Relaxed surfaces of SbTe (Fm-3m)

Miller indices refer to the conventional cell with roughly a = 6.3 Å. A slab's termination, or an adsorbate's site, needn't be the most stable one. Unless it was free, the lattice is the bulk crystal's, which may come from another functional.

A (531) slab (30 Sb and 30 Te atoms), relaxed in r2SCAN+rVV10:
60
Lattice="7.6751 0 0 2.5584 15.1356 0 0 0 30.169" pbc="T T F"
Sb 1.116 2.405 7.118
Te 2.566 10.831 7.113
Sb 8.706 13.101 7.492
Te 3.643 5.907 8.382
Te 5.112 13.593 8.398
Sb 0.183 0.183 8.587
Sb 1.356 7.509 8.675
Te 5.022 1.74 9.389
Te 6.176 9.407 9.352
Sb 2.269 3.353 9.466
Sb 3.798 11.207 9.685
Te 7.655 5.397 10.264
Te 8.792 12.809 10.418
Sb 4.973 7.016 10.827
Sb 6.28 14.609 10.828
Te 2.452 8.705 11.236
Te 1.195 1.167 11.532
Sb 6.252 2.834 11.739
Sb 7.461 10.343 11.794
Te 3.785 4.582 12.492
Te 5.052 12.152 12.537
Sb 1.176 6.268 12.884
Sb 2.562 13.852 13.044
Te 5.118 0.508 13.533
Te 6.367 8.042 13.538
Sb 3.769 9.676 13.95
Sb 2.493 2.141 14.01
Te 7.687 3.944 14.531
Te 8.968 11.426 14.577
Sb 5.014 5.563 15.042
Sb 6.499 13.249 15.127
Te 2.545 7.385 15.592
Te 3.826 14.868 15.638
Sb 6.461 1.534 16.159
Sb 7.744 9.135 16.219
Te 3.836 3.167 16.636
Te 5.146 10.77 16.631
Sb 1.275 4.959 17.125
Sb 2.661 12.543 17.285
Te 6.46 6.659 17.632
Te 7.727 14.229 17.677
Sb 2.702 0.842 18.43
Sb 4.052 8.469 18.375
Te 7.759 2.509 18.637
Te 9.061 10.106 18.933
Sb 5.233 4.202 19.341
Sb 6.54 11.795 19.342
Te 2.721 6.002 19.751
Te 3.858 13.414 19.905
Sb 7.715 7.604 20.484
Sb 6.685 0.323 20.703
Te 3.932 1.936 20.78
Te 5.337 9.404 20.817
Sb 2.481 11.302 21.494
Sb 1.096 3.493 21.582
Te 6.4 5.218 21.771
Te 7.87 12.904 21.787
Sb 2.806 5.711 22.677
Sb 7.838 1.271 23.051
Te 8.947 7.98 23.056

A (511) slab (26 Sb and 26 Te atoms), relaxed in r2SCAN+rVV10:
52
Lattice="4.4312 0 0 0 23.0254 0 0 0 29.9584" pbc="T T F"
Sb 0 22.132 7.07
Te 0 13.595 7.816
Sb 2.216 20.442 7.938
Te 2.216 2.248 8.023
Sb 2.216 15.734 8.069
Sb 0 4.153 8.283
Te 0 17.739 8.809
Te 2.216 6.331 9.266
Sb 0 8.422 9.872
Te 0 22.279 9.912
Te 2.216 10.616 10.241
Sb 0 12.914 10.526
Sb 2.216 1.143 10.726
Te 2.216 14.996 11.066
Te 0 3.374 11.571
Sb 0 17.268 11.614
Sb 2.216 5.43 12.077
Te 2.216 19.253 12.393
Te 0 7.676 12.685
Sb 2.216 9.914 13.18
Sb 0 21.311 13.161
Te 0 11.959 13.811
Te 2.216 0.412 13.983
Sb 2.216 14.194 14.078
Sb 0 2.543 14.54
Te 0 16.178 14.769
Te 2.216 4.716 15.19
Sb 2.216 18.351 15.419
Sb 0 6.699 15.881
Te 0 20.482 15.976
Te 2.216 8.935 16.147
Sb 0 10.98 16.778
Sb 2.216 22.608 16.797
Te 2.216 13.217 17.273
Te 0 1.641 17.566
Sb 0 15.463 17.882
Sb 2.216 3.625 18.344
Te 2.216 17.519 18.387
Te 0 5.898 18.892
Sb 0 19.75 19.233
Sb 2.216 7.98 19.432
Te 0 10.277 19.718
Te 2.216 21.64 20.047
Sb 2.216 12.472 20.086
Te 0 14.562 20.692
Te 2.216 3.155 21.149
Sb 2.216 16.741 21.675
Sb 0 5.159 21.889
Te 0 18.646 21.935
Sb 0 0.451 22.02
Te 2.216 7.299 22.143
Sb 2.216 21.787 22.888

A (211) slab (12 Sb and 12 Te atoms), relaxed in r2SCAN+rVV10 with the first 10 atoms held:
24
Lattice="4.4312 0 0 0 10.8543 0 0 0 29.6303" pbc="T T F"
Te 0 1.809 12.257
Sb 0 7.236 12.257
Sb 2.216 3.618 13.536
Te 2.216 9.045 13.536
Sb 0 0 14.815
Te 0 5.427 14.815
Te 2.216 1.809 16.094
Sb 2.216 7.236 16.094
Sb 0 3.618 17.374
Te 0 9.045 17.374
Sb 0 7.471 7.221
Sb 2.216 5.655 7.357
Te 2.216 1.887 8.62
Sb 0 3.751 9.262
Te 0 8.999 9.799
Sb 2.216 0.071 10.903
Te 2.216 5.373 11.166
Te 2.216 5.454 18.578
Sb 2.216 10.783 18.757
Te 0 1.88 19.776
Sb 0 7.227 19.983
Te 2.216 8.974 21.064
Sb 2.216 3.592 21.411
Te 0 5.337 22.255

A (511) slab (13 Sb and 13 Te atoms), relaxed in r2SCAN+rVV10 with the first 12 atoms held:
26
Lattice="4.4312 0 0 -2.2156 11.5127 0 0 0 29.3554" pbc="T T F"
Te 0 3.411 11.361
Sb 2.216 5.543 11.964
Te 0 7.675 12.567
Sb 2.216 9.807 13.17
Te 2.216 0.426 13.773
Sb 0 2.558 14.376
Te 2.216 4.69 14.979
Sb 0 6.822 15.582
Te 2.216 8.954 16.185
Sb 0 11.086 16.788
Te 0 1.706 17.391
Sb 2.216 3.838 17.994
Sb 2.201 10.542 7.135
Te 2.212 2.171 7.896
Sb -0.012 8.848 8.001
Sb -0.002 4.309 8.431
Te 2.212 6.267 9.161
Te 2.221 10.695 9.98
Sb 2.217 1.192 10.524
Te 0 5.968 18.569
Sb 2.213 8.024 19.22
Te -0.001 10.259 19.705
Sb -0.002 0.817 20.368
Te 2.213 2.909 20.781
Sb 0 5.123 21.737
Te 2.213 7.034 21.989
